Relaxed structures from a DFT study of an O vacancy holding one H in amorphous In-Ga-Zn oxide (In:Ga:Zn = 1:4:1)

They can include metastable forms and reference structures, such as a clean host or a free molecule. Learned potentials proposed many of the starting structures, and made any amorphous part.

A periodic cell (Ga48HIn12O101Zn12, net moment 1 μB), relaxed in r2SCAN:
174
Lattice="13.0809 0 0 0 13.0809 0 0 0 13.0809" pbc="T T T"
Ga 0.471 5.753 0.015
O 4.377 8.432 0.096
Ga 1.244 10.953 0.179
O 2.073 12.599 0.355
O 9.315 8.503 0.536
O 9.123 1.834 0.776
O 1.426 7.113 0.793
O 3.432 3.706 0.934
Ga 4.928 4.767 1.02
O 0.215 1.776 1.156
O 4.578 11.292 1.16
O 7.861 12.763 1.24
O 6.484 3.948 1.321
O 11.86 8.514 1.272
In 6.789 1.79 1.442
O 9.295 5.24 1.403
Zn 6.466 11.44 1.393
O 12.421 5.799 1.608
O 13.06 11.763 1.641
Ga 11.273 12.078 1.559
O 1.842 9.94 1.671
Ga 1.257 0.312 1.813
Ga 4.94 7.992 1.75
O 6.758 8.282 1.81
O 4.507 6.219 2.13
Ga 0.18 7.494 2.099
Ga 10.225 8.985 2.076
Ga 10.91 4.966 2.244
O 2.945 1.177 2.371
O 11.197 3.129 2.401
Ga 3.443 10.588 2.411
O 10.302 10.754 2.42
Ga 2.809 2.995 2.472
Ga 9.763 1.93 2.647
Zn 7.77 4.543 2.57
O 10.482 0.242 2.676
Zn 8.864 12.073 2.827
O 1.184 3.668 2.946
O 5.761 0.794 3.026
O 8.044 2.539 2.993
Ga 12.873 2.463 2.975
O 4.241 9.038 3.134
Zn 0.496 10.297 3.058
O 7.317 10.774 3.297
Ga 7.472 8.885 3.365
O 0.385 0.762 3.451
O 9.225 8.283 3.453
Ga 4.119 0.251 3.694
O 3.879 3.909 3.745
Ga 3.578 5.781 3.689
O 0.131 8.387 3.687
O 3.071 11.839 3.656
O 1.837 6.298 3.837
O 10.603 5.236 4.091
O 7.632 5.553 4.142
Zn 7.072 1.435 4.337
Zn 0.797 4.72 4.545
Zn 9.228 6.62 4.494
O 9.912 2.12 4.681
O 0.15 11.165 4.711
O 8.332 12.944 4.694
O 12.607 3.14 4.87
O 4.549 6.543 5.047
O 6.625 8.665 4.996
Ga 7.063 11.518 5.002
Ga 0.209 12.977 5.026
Ga 10.807 3.681 5.11
Ga 1.01 7.552 5.139
In 4.455 8.656 5.192
O 3.933 1.29 5.274
Ga 4.505 3.022 5.305
O 6.347 2.962 5.284
O 5.497 12.313 5.315
Ga 9.904 0.49 5.543
Ga 7.404 4.447 5.578
O 2.471 8.487 5.809
O 11.657 0.156 5.871
O 0.332 5.975 5.97
H 8.822 4.103 6.152
O 8.978 7.441 6.277
Ga 0.189 10.386 6.35
O 1.153 0.736 6.386
O 7.893 10.636 6.433
O 3.709 4.182 6.531
Ga 7.681 8.758 6.528
Ga 4.935 0.319 6.715
Ga 4.663 5.753 6.694
O 0.1 8.602 6.765
In 12.862 2.301 6.908
O 11.001 3.524 6.944
O 6.445 5.33 6.899
O 4.783 9.699 6.998
O 1.651 11.197 7.118
O 9.584 12.971 7.341
Ga 10.344 6.897 7.468
O 11.905 10.856 7.521
Ga 3.39 10.713 7.589
O 4.972 2.003 7.651
O 1.046 3.756 7.699
Ga 0.458 5.478 7.739
Zn 1.939 8.347 7.707
O 6.758 0.047 7.782
Ga 8.153 11.903 7.814
O 3.738 12.498 7.77
Ga 1.875 12.951 7.915
Ga 11.33 12.515 7.954
O 4.242 6.841 8.064
In 3.088 3.097 8.245
Ga 9.695 3.7 8.226
O 7.05 8.189 8.168
O 12.189 1.018 8.366
Ga 6.616 1.767 8.488
O 9.426 5.562 8.478
In 7.435 6.178 8.486
Zn 12.047 9.158 8.466
O 8.021 2.994 8.563
O 1.695 6.624 8.589
O 10.314 8.34 8.651
O 2.067 1.454 8.917
In 5.083 8.686 8.928
O 2.852 9.573 8.995
O 12.393 5.979 9.175
O 8.513 10.819 9.243
O 10.723 3.362 9.726
Ga 3.312 6.262 9.687
O 0.333 8.918 9.812
O 1.54 12.181 9.775
O 3.356 4.397 9.851
Ga 9.326 9.226 9.888
O 11.09 12.321 9.899
In 11.335 1.36 10.201
O 6.73 5.296 10.155
Ga 0.553 7.098 10.183
O 6.252 1.948 10.288
O 5.367 10.195 10.273
Ga 1.489 10.36 10.339
Zn 7.397 3.503 10.5
O 4.687 7.322 10.515
Ga 1.687 0.798 10.624
In 11.191 5.117 10.706
In 7.197 10.813 10.909
O 7.992 8.798 11.05
O 2.11 6.723 11.134
O 10.718 9.639 11.093
O 0.046 1.469 11.278
Ga 5.823 6.251 11.432
Ga 11.427 11.336 11.39
Ga 5.969 0.595 11.496
O 9.725 1.351 11.462
O 7.604 12.747 11.544
O 4.633 12.439 11.595
O 9.902 6.427 11.672
O 2.8 1.71 11.751
O 12.538 6.637 11.761
O 0.067 10.903 11.825
In 3.126 3.742 11.877
O 2.417 9.966 11.945
O 8.531 4.028 11.954
In 4.518 10.407 12.239
O 4.696 5.121 12.31
O 11.475 3.667 12.44
O 1.071 4.177 12.413
In 11.022 8.053 12.422
Ga 9.813 2.856 12.505
Zn 2.643 7.951 12.552
Ga 0.002 2.674 12.674
O 7.104 6.718 12.711
Ga 8.97 0.137 12.77
Ga 8.642 5.67 12.786
O 6.73 10.206 12.912
O 10.556 12.139 12.893
O 5.463 1.465 13.037
Ga 7.576 8.553 13.006
Zn 3.741 0.436 13.063

A periodic cell (Ga48HIn12O101Zn12, net moment 1 μB), relaxed in HSE06:
174
Lattice="13.0809 0 0 0 13.0809 0 0 0 13.0809" pbc="T T T"
Ga 0.464 5.757 0.023
O 4.365 8.424 0.098
Ga 1.258 10.98 0.177
O 2.087 12.621 0.374
O 9.311 8.486 0.532
O 9.136 1.822 0.769
O 1.409 7.114 0.804
O 3.42 3.688 0.936
Ga 4.912 4.75 1.029
O 4.588 11.262 1.142
O 0.222 1.795 1.151
O 7.86 12.762 1.238
O 11.838 8.5 1.269
O 6.454 3.923 1.354
O 9.293 5.232 1.405
Zn 6.474 11.426 1.373
In 6.771 1.778 1.451
O 12.408 5.797 1.61
O 13.063 11.776 1.631
Ga 11.276 12.075 1.554
Ga 4.935 7.984 1.747
O 1.851 9.969 1.666
Ga 1.249 0.332 1.815
O 6.749 8.277 1.807
O 4.497 6.211 2.129
Ga 0.151 7.493 2.094
Ga 10.209 8.982 2.069
Ga 10.903 4.959 2.252
O 2.904 1.188 2.435
O 11.192 3.124 2.412
Ga 3.46 10.587 2.405
O 10.301 10.748 2.398
Ga 2.79 3.002 2.483
Ga 9.764 1.917 2.641
Zn 7.771 4.522 2.57
O 10.476 0.232 2.664
Zn 8.864 12.064 2.822
O 5.736 0.815 3.028
O 8.046 2.514 2.981
Ga 12.867 2.471 2.98
O 1.17 3.674 2.958
O 4.239 9.027 3.13
Zn 0.507 10.301 3.057
O 7.317 10.768 3.305
O 0.344 0.763 3.442
O 9.209 8.28 3.438
Ga 7.459 8.883 3.362
Ga 4.107 0.265 3.71
Ga 3.58 5.783 3.695
O 0.144 8.383 3.678
O 3.128 11.818 3.67
O 3.863 3.912 3.753
O 1.843 6.285 3.863
O 10.603 5.226 4.094
O 7.644 5.532 4.146
Zn 7.06 1.425 4.334
Zn 9.225 6.62 4.494
Zn 0.789 4.723 4.565
O 9.915 2.115 4.683
O 0.164 11.175 4.707
O 8.338 12.937 4.686
O 12.605 3.139 4.887
O 6.613 8.669 4.992
Ga 7.072 11.519 5.004
Ga 0.172 12.986 5.019
Ga 10.806 3.673 5.115
O 4.545 6.544 5.053
Ga 1.014 7.551 5.136
In 4.447 8.653 5.184
O 3.934 1.296 5.296
Ga 4.503 3.024 5.3
O 6.34 2.961 5.281
O 5.538 12.358 5.332
Ga 9.89 0.488 5.544
Ga 7.397 4.44 5.583
O 2.475 8.478 5.804
O 11.626 0.107 5.865
O 0.328 5.992 5.986
H 8.816 4.086 6.16
O 8.987 7.48 6.261
Ga 0.203 10.404 6.345
O 1.11 0.735 6.387
O 7.876 10.633 6.442
O 3.727 4.174 6.543
Ga 7.663 8.757 6.524
Ga 4.95 0.334 6.733
Ga 4.662 5.754 6.696
O 0.111 8.624 6.758
In 12.874 2.329 6.925
O 10.998 3.534 6.947
O 6.442 5.332 6.898
O 4.77 9.682 6.994
O 1.676 11.204 7.095
O 9.573 12.958 7.337
Ga 10.323 6.921 7.466
O 11.94 10.877 7.532
Ga 3.401 10.719 7.589
O 4.983 2.004 7.68
O 1.057 3.776 7.694
Zn 1.943 8.354 7.702
O 6.764 0.048 7.809
Ga 0.461 5.494 7.75
Ga 8.148 11.898 7.82
O 3.745 12.501 7.764
Ga 11.325 12.526 7.937
Ga 1.887 12.953 7.888
O 4.23 6.831 8.066
Ga 9.698 3.721 8.228
O 7.024 8.163 8.15
O 12.133 1.055 8.343
In 3.1 3.107 8.251
Zn 12.063 9.162 8.447
Ga 6.631 1.764 8.505
O 9.398 5.578 8.45
In 7.415 6.168 8.489
O 8.032 2.993 8.564
O 1.693 6.64 8.598
O 10.325 8.356 8.659
O 2.058 1.467 8.877
In 5.073 8.671 8.922
O 2.852 9.587 8.989
O 12.415 5.968 9.206
O 8.51 10.819 9.249
O 10.711 3.384 9.738
Ga 3.302 6.261 9.693
O 0.338 8.931 9.817
O 1.545 12.198 9.754
O 3.34 4.396 9.86
Ga 9.354 9.25 9.898
O 11.115 12.335 9.896
In 11.325 1.371 10.191
O 6.731 5.289 10.156
Ga 0.556 7.114 10.192
O 6.289 1.93 10.303
O 5.38 10.152 10.281
Ga 1.493 10.378 10.337
Zn 7.414 3.503 10.499
O 4.695 7.296 10.504
Ga 1.671 0.822 10.581
In 11.217 5.113 10.724
In 7.196 10.794 10.907
O 2.108 6.737 11.138
O 8.024 8.807 11.052
O 10.736 9.648 11.114
O 0.043 1.498 11.251
Ga 5.817 6.227 11.434
Ga 11.443 11.35 11.388
Ga 6.004 0.574 11.498
O 9.734 1.349 11.459
O 4.675 12.412 11.575
O 7.625 12.715 11.551
O 2.804 1.716 11.702
O 9.922 6.408 11.685
O 12.54 6.649 11.774
O 0.088 10.94 11.818
In 3.115 3.741 11.882
O 2.423 9.986 11.941
O 8.526 4.021 11.974
In 4.524 10.386 12.233
O 4.697 5.096 12.317
O 11.474 3.66 12.436
O 1.069 4.184 12.421
In 11.011 8.05 12.422
Ga 9.812 2.85 12.502
Zn 2.622 7.965 12.566
Ga 0 2.679 12.666
O 7.112 6.711 12.693
Ga 8.98 0.133 12.774
Ga 8.65 5.665 12.788
O 6.731 10.185 12.9
O 10.569 12.146 12.89
Zn 3.743 0.42 12.988
O 5.479 1.429 13.034
Ga 7.579 8.541 12.995

A periodic cell (Ga48HIn12O101Zn12, charge -1), relaxed in r2SCAN:
174
Lattice="13.0809 0 0 0 13.0809 0 0 0 13.0809" pbc="T T T"
Zn 3.742 0.461 0.007
Ga 0.446 5.766 0.001
O 4.364 8.461 0.105
Ga 1.242 10.954 0.17
O 2.063 12.607 0.339
O 9.308 8.506 0.579
O 9.099 1.846 0.764
O 1.419 7.114 0.786
O 3.445 3.749 0.922
Ga 4.957 4.792 0.985
O 0.211 1.792 1.153
O 4.579 11.318 1.165
O 7.87 12.757 1.247
O 6.503 3.969 1.326
O 11.856 8.496 1.309
In 6.808 1.81 1.435
O 9.281 5.231 1.403
Zn 6.473 11.438 1.398
O 12.421 5.787 1.619
O 13.056 11.764 1.635
Ga 11.265 12.057 1.556
Ga 4.947 8.011 1.748
O 1.848 9.955 1.668
Ga 1.248 0.325 1.794
O 6.767 8.285 1.823
O 4.53 6.232 2.114
Ga 0.196 7.47 2.119
Ga 10.23 8.966 2.123
Ga 10.898 4.965 2.243
O 2.958 1.192 2.328
O 11.2 3.127 2.385
Ga 3.444 10.601 2.411
Ga 2.826 3.013 2.45
O 10.312 10.742 2.452
Ga 9.766 1.934 2.638
Zn 7.773 4.558 2.599
O 10.48 0.241 2.651
Zn 8.87 12.072 2.837
O 1.2 3.664 2.948
O 5.769 0.813 3.018
O 8.05 2.548 2.998
Ga 12.874 2.473 2.978
Zn 0.487 10.292 3.049
O 4.246 9.054 3.131
O 7.328 10.775 3.304
O 0.402 0.769 3.444
Ga 7.481 8.88 3.383
O 9.231 8.271 3.514
O 3.077 11.862 3.649
Ga 4.125 0.273 3.671
O 3.881 3.923 3.739
Ga 3.592 5.799 3.672
O 0.133 8.395 3.69
O 1.85 6.334 3.772
O 10.577 5.219 4.086
O 7.628 5.566 4.166
Zn 7.079 1.44 4.339
Zn 0.842 4.718 4.537
Zn 9.238 6.613 4.601
O 9.928 2.109 4.658
O 0.168 11.169 4.706
O 8.342 12.948 4.702
O 12.609 3.15 4.864
O 6.613 8.705 5.007
Ga 7.073 11.519 5.011
Ga 0.231 12.98 5.02
Ga 10.808 3.677 5.115
O 4.549 6.545 5.051
Ga 1.036 7.563 5.127
In 4.464 8.667 5.193
O 3.931 1.303 5.254
Ga 4.505 3.035 5.301
O 6.345 2.969 5.28
O 5.512 12.334 5.308
Ga 9.918 0.498 5.551
Ga 7.391 4.459 5.602
O 2.486 8.52 5.79
O 11.675 0.157 5.863
O 0.465 5.96 5.956
H 8.808 4.089 6.164
Ga 0.185 10.384 6.347
O 1.176 0.749 6.374
O 8.813 7.327 6.405
O 7.906 10.643 6.441
O 3.716 4.192 6.532
Ga 7.653 8.771 6.562
Ga 4.921 0.324 6.703
Ga 4.675 5.767 6.713
O 0.135 8.599 6.741
In 12.853 2.278 6.909
O 10.968 3.395 6.937
O 6.445 5.329 6.94
O 4.773 9.722 6.999
O 1.626 11.214 7.133
O 9.602 12.966 7.347
Ga 10.506 6.811 7.35
O 11.879 10.812 7.504
O 4.964 1.997 7.642
Ga 3.368 10.721 7.581
O 1.024 3.749 7.691
Ga 0.427 5.482 7.737
Zn 1.961 8.326 7.694
O 6.757 0.034 7.797
Ga 8.163 11.903 7.83
O 3.722 12.505 7.758
Ga 1.858 12.964 7.929
O 4.188 6.878 8.043
Ga 11.339 12.474 7.965
In 3.065 3.109 8.233
Ga 9.695 3.658 8.237
O 7.008 8.244 8.211
O 12.262 0.944 8.376
In 7.591 6.258 8.404
Zn 12.012 9.059 8.4
Ga 6.601 1.751 8.494
O 8.015 2.957 8.555
O 9.521 5.505 8.565
O 1.674 6.63 8.594
O 10.276 8.275 8.645
O 2.077 1.458 8.935
In 5.056 8.7 8.941
O 2.84 9.578 8.989
O 12.448 5.901 9.253
O 8.521 10.817 9.257
O 10.735 3.297 9.727
Ga 3.286 6.272 9.678
O 3.348 4.407 9.839
O 0.308 8.913 9.789
O 1.543 12.183 9.789
Ga 9.327 9.191 9.878
O 11.086 12.294 9.902
O 6.783 5.377 10.076
In 11.363 1.325 10.197
Ga 0.534 7.095 10.204
O 6.234 1.971 10.291
O 5.361 10.209 10.291
Ga 1.462 10.35 10.329
Zn 7.367 3.564 10.436
O 4.654 7.328 10.519
Ga 1.702 0.797 10.644
In 11.092 5.127 10.644
In 7.204 10.807 10.915
O 2.098 6.718 11.147
O 7.994 8.802 11.07
O 10.695 9.619 11.116
O 0.057 1.462 11.293
Ga 5.846 6.26 11.372
Ga 11.409 11.305 11.393
Ga 5.961 0.613 11.498
O 9.757 1.315 11.474
O 4.615 12.466 11.603
O 7.59 12.752 11.55
O 9.876 6.428 11.702
O 2.81 1.729 11.763
O 12.511 6.667 11.779
O 0.056 10.893 11.826
In 3.118 3.766 11.868
O 8.513 4.02 11.921
O 2.409 9.97 11.935
In 4.508 10.431 12.241
O 4.747 5.097 12.263
O 11.453 3.675 12.431
O 1.065 4.184 12.425
Ga 9.8 2.848 12.474
In 11.006 8.047 12.454
Zn 2.64 7.955 12.551
Ga 13.059 2.693 12.668
O 7.083 6.717 12.71
Ga 8.966 0.128 12.774
Ga 8.612 5.649 12.791
O 6.727 10.206 12.923
O 10.54 12.107 12.899
O 5.47 1.478 13.047
Ga 7.581 8.552 13.011

A periodic cell (Ga48HIn12O101Zn12, charge -1), relaxed in HSE06:
174
Lattice="13.0809 0 0 0 13.0809 0 0 0 13.0809" pbc="T T T"
Ga 0.436 5.772 0.004
O 4.352 8.451 0.108
Ga 1.258 10.984 0.168
O 2.077 12.631 0.358
O 9.302 8.489 0.574
O 9.101 1.837 0.759
O 1.399 7.117 0.797
O 3.437 3.723 0.926
Ga 4.941 4.773 0.994
O 0.216 1.812 1.145
O 4.59 11.285 1.145
O 7.869 12.753 1.246
O 6.475 3.943 1.35
O 11.831 8.488 1.305
In 6.793 1.797 1.443
O 9.277 5.221 1.404
Zn 6.481 11.423 1.377
O 12.404 5.788 1.618
O 13.06 11.779 1.625
Ga 11.27 12.057 1.553
Ga 4.943 7.999 1.745
O 1.858 9.986 1.663
Ga 1.239 0.348 1.795
O 6.757 8.28 1.822
O 4.524 6.22 2.115
Ga 0.162 7.474 2.109
Ga 10.211 8.966 2.114
Ga 10.889 4.958 2.249
O 2.914 1.202 2.398
O 11.193 3.123 2.393
Ga 3.465 10.598 2.406
O 10.312 10.739 2.431
Ga 2.808 3.02 2.466
O 10.474 0.235 2.638
Ga 9.764 1.922 2.635
Zn 7.771 4.534 2.599
Zn 8.871 12.064 2.833
O 5.743 0.834 3.017
O 8.048 2.52 2.989
Ga 12.867 2.483 2.982
O 1.185 3.672 2.956
Zn 0.503 10.299 3.049
O 4.246 9.04 3.128
O 7.328 10.768 3.312
O 0.356 0.772 3.434
Ga 7.467 8.876 3.381
O 9.216 8.27 3.499
Ga 4.112 0.287 3.687
Ga 3.601 5.798 3.684
O 0.152 8.392 3.677
O 3.141 11.837 3.668
O 3.868 3.923 3.752
O 1.865 6.319 3.798
O 10.577 5.209 4.088
O 7.638 5.542 4.17
Zn 7.062 1.427 4.338
Zn 0.835 4.724 4.552
Zn 9.233 6.613 4.601
O 9.929 2.106 4.66
O 0.18 11.182 4.701
O 8.35 12.939 4.694
O 12.607 3.15 4.877
O 6.605 8.707 5.005
Ga 7.085 11.516 5.015
Ga 0.191 12.992 5.013
Ga 10.806 3.671 5.12
O 4.556 6.546 5.06
Ga 1.046 7.563 5.12
In 4.459 8.661 5.188
O 3.933 1.307 5.277
Ga 4.506 3.035 5.303
O 6.342 2.968 5.284
O 5.562 12.384 5.326
Ga 9.904 0.497 5.553
Ga 7.388 4.454 5.61
O 2.494 8.51 5.785
O 11.643 0.113 5.86
O 0.464 5.978 5.966
H 8.809 4.084 6.176
Ga 0.199 10.403 6.341
O 1.134 0.75 6.372
O 8.824 7.349 6.396
O 3.738 4.186 6.547
O 7.892 10.636 6.451
Ga 7.645 8.763 6.559
Ga 4.936 0.337 6.722
Ga 4.681 5.769 6.72
O 0.147 8.623 6.729
In 12.864 2.308 6.927
O 10.964 3.398 6.94
O 6.45 5.336 6.942
O 4.763 9.706 6.996
O 1.652 11.222 7.107
Ga 10.519 6.817 7.346
O 9.589 12.956 7.344
O 11.913 10.837 7.512
Ga 3.38 10.725 7.582
O 4.974 1.997 7.67
O 1.03 3.776 7.686
Ga 0.415 5.504 7.744
Zn 1.961 8.332 7.688
O 6.761 0.03 7.827
Ga 8.159 11.897 7.836
O 3.731 12.507 7.751
Ga 11.335 12.49 7.947
Ga 1.872 12.966 7.898
O 4.172 6.869 8.046
In 3.069 3.125 8.239
Ga 9.696 3.674 8.238
O 6.982 8.217 8.193
O 12.21 0.983 8.358
In 7.586 6.252 8.411
Zn 12.024 9.069 8.381
Ga 6.614 1.748 8.509
O 8.024 2.953 8.553
O 9.501 5.511 8.566
O 1.663 6.646 8.602
O 10.287 8.296 8.652
O 2.066 1.472 8.89
In 5.047 8.681 8.935
O 2.84 9.592 8.984
O 12.466 5.886 9.289
O 8.519 10.818 9.264
O 10.719 3.31 9.738
Ga 3.269 6.274 9.683
O 3.327 4.408 9.85
O 0.312 8.927 9.795
O 1.547 12.201 9.766
Ga 9.357 9.216 9.887
O 11.108 12.307 9.898
O 6.779 5.369 10.075
In 11.351 1.336 10.19
Ga 0.531 7.112 10.213
O 6.27 1.953 10.305
O 5.374 10.163 10.298
Ga 1.466 10.368 10.326
Zn 7.384 3.563 10.432
O 4.658 7.303 10.508
Ga 1.682 0.824 10.597
In 11.102 5.123 10.653
In 7.203 10.788 10.912
O 2.091 6.735 11.15
O 8.027 8.809 11.07
O 10.712 9.632 11.139
O 0.053 1.493 11.267
Ga 5.835 6.235 11.372
Ga 11.426 11.321 11.391
Ga 5.998 0.591 11.498
O 9.766 1.312 11.477
O 4.659 12.435 11.581
O 7.612 12.719 11.557
O 2.814 1.733 11.708
O 9.893 6.41 11.715
O 12.51 6.686 11.793
O 0.078 10.932 11.819
In 3.106 3.763 11.874
O 8.51 4.014 11.936
O 2.414 9.991 11.931
In 4.516 10.407 12.234
O 4.74 5.077 12.273
O 11.448 3.671 12.425
O 1.063 4.192 12.434
Ga 9.797 2.842 12.474
In 10.993 8.045 12.452
Zn 2.618 7.969 12.566
Ga 13.055 2.701 12.661
O 7.09 6.709 12.691
Ga 8.976 0.123 12.779
Ga 8.618 5.643 12.793
O 6.728 10.183 12.909
O 10.553 12.115 12.897
Zn 3.744 0.442 13.006
O 5.486 1.439 13.044
Ga 7.584 8.538 12.998

A periodic cell (Ga48In12O102Zn12), relaxed in r2SCAN:
174
Lattice="13.0809 0 0 0 13.0809 0 0 0 13.0809" pbc="T T T"
O 4.412 8.398 0.08
Ga 1.252 10.964 0.177
O 2.101 12.593 0.376
O 9.312 8.487 0.541
O 1.299 7.089 0.636
O 9.092 1.83 0.773
O 3.442 3.637 0.931
Ga 4.905 4.737 1.033
O 0.211 1.765 1.118
O 11.861 8.493 1.218
O 4.589 11.269 1.173
O 6.485 3.955 1.309
O 7.863 12.744 1.254
In 6.791 1.786 1.449
O 9.268 5.237 1.413
Zn 6.478 11.417 1.409
O 12.357 5.78 1.497
O 1.864 9.908 1.645
O 13.067 11.735 1.623
Ga 11.277 12.063 1.562
Ga 4.972 7.966 1.745
Ga 1.249 0.322 1.801
O 6.785 8.239 1.816
Ga 0.162 7.434 2.046
O 4.482 6.205 2.118
Ga 10.236 8.956 2.077
Ga 10.889 4.932 2.233
O 11.169 3.095 2.293
O 2.922 1.158 2.407
Ga 3.448 10.572 2.417
O 10.319 10.726 2.42
Ga 2.774 2.973 2.474
Zn 7.749 4.558 2.589
O 10.466 0.221 2.666
Ga 9.755 1.919 2.667
Zn 8.865 12.04 2.83
O 1.142 3.658 2.892
O 5.764 0.805 3.041
Ga 12.816 2.452 2.972
O 8.039 2.553 3.003
Zn 0.483 10.264 3.015
O 4.27 9.02 3.121
O 7.331 10.714 3.315
O 0.336 0.738 3.416
Ga 7.51 8.822 3.38
O 9.267 8.239 3.472
O 0.086 8.366 3.617
Ga 4.125 0.233 3.69
O 3.844 3.899 3.739
Ga 3.521 5.765 3.654
O 1.781 6.309 3.709
O 3.09 11.809 3.673
O 10.672 5.238 4.056
O 7.628 5.605 4.146
Zn 7.083 1.446 4.353
Zn 0.679 4.713 4.458
Zn 9.301 6.564 4.542
O 9.942 2.08 4.671
O 0.16 11.124 4.676
O 8.322 12.919 4.692
O 12.528 3.138 4.805
O 4.495 6.524 5.015
O 6.701 8.559 5.027
Ga 7.076 11.48 5.011
Ga 0.195 12.94 4.989
Ga 1.005 7.551 5.051
Ga 10.655 3.724 5.231
In 4.488 8.636 5.166
O 3.952 1.269 5.269
Ga 4.497 3.007 5.295
O 6.341 2.991 5.288
O 5.503 12.269 5.31
Ga 9.907 0.458 5.524
Ga 7.333 4.519 5.586
O 2.462 8.475 5.737
O 11.65 0.072 5.851
O 0.313 5.992 5.861
O 9.017 4.292 6.227
O 1.165 0.727 6.316
O 9.219 7.43 6.348
Ga 0.171 10.35 6.32
O 7.914 10.585 6.442
O 3.668 4.162 6.506
Ga 7.793 8.682 6.538
Ga 4.934 0.285 6.707
Ga 4.55 5.764 6.675
O 0.107 8.572 6.766
In 12.893 2.293 6.851
O 6.334 5.368 6.927
O 11.213 3.556 7.012
O 4.754 9.686 6.96
O 1.609 11.195 7.09
O 9.581 12.963 7.33
Ga 3.328 10.678 7.535
O 11.884 10.828 7.486
O 4.936 1.98 7.646
Ga 0.259 5.46 7.616
Zn 1.994 8.186 7.644
O 1.01 3.798 7.694
O 3.715 12.457 7.734
O 6.732 0.023 7.765
Ga 10.247 6.847 7.797
Ga 8.148 11.9 7.797
O 3.912 6.903 7.95
Ga 11.341 12.5 7.919
Ga 1.865 12.952 7.862
Ga 9.606 3.73 7.996
O 7.013 8.111 8.116
In 3.044 3.111 8.223
O 12.246 0.976 8.327
Zn 12.074 9.159 8.444
Ga 6.578 1.748 8.481
O 11.83 6.109 8.531
O 8.005 2.921 8.552
In 7.269 6.11 8.599
O 9.271 5.561 8.719
O 1.409 6.543 8.681
O 10.302 8.438 8.698
O 2.039 1.458 8.86
In 5.057 8.705 8.875
O 2.819 9.52 8.945
O 8.468 10.847 9.257
O 10.612 3.359 9.611
Ga 3.309 6.237 9.672
O 1.561 12.19 9.734
O 3.339 4.391 9.844
O 0.29 9.007 9.867
Ga 9.342 9.326 9.94
O 11.075 12.331 9.873
In 11.303 1.403 10.111
O 6.691 5.115 10.233
Ga 0.67 7.262 10.248
O 6.258 1.914 10.291
O 4.86 7.171 10.303
O 5.344 10.139 10.289
Ga 1.506 10.405 10.333
Zn 7.545 3.381 10.481
In 10.976 5.151 10.488
Ga 1.655 0.81 10.567
In 7.154 10.825 10.921
O 2.244 6.876 11.096
O 8.004 8.822 11.06
O 10.732 9.693 11.139
O 0.022 1.468 11.218
Ga 11.453 11.399 11.387
Ga 5.991 0.589 11.51
O 9.771 1.356 11.477
Ga 5.83 6.166 11.457
O 12.523 6.521 11.474
O 4.677 12.407 11.597
O 7.624 12.742 11.561
O 2.806 1.678 11.696
O 9.908 6.447 11.693
O 0.099 10.981 11.808
In 3.137 3.701 11.875
O 8.614 4.031 11.932
O 2.425 9.978 11.939
O 4.607 5.17 12.346
In 4.52 10.393 12.261
O 11.503 3.69 12.37
O 1.09 4.151 12.368
In 11.009 8.063 12.4
Ga 9.871 2.851 12.538
Ga 13.071 2.656 12.629
Zn 2.639 7.986 12.643
O 7.112 6.703 12.694
Ga 8.984 0.143 12.781
Ga 8.646 5.654 12.799
O 6.721 10.188 12.924
O 10.569 12.15 12.901
Zn 3.744 0.424 13.026
O 5.457 1.455 13.045
Ga 0.348 5.685 12.982
Ga 7.582 8.543 12.998
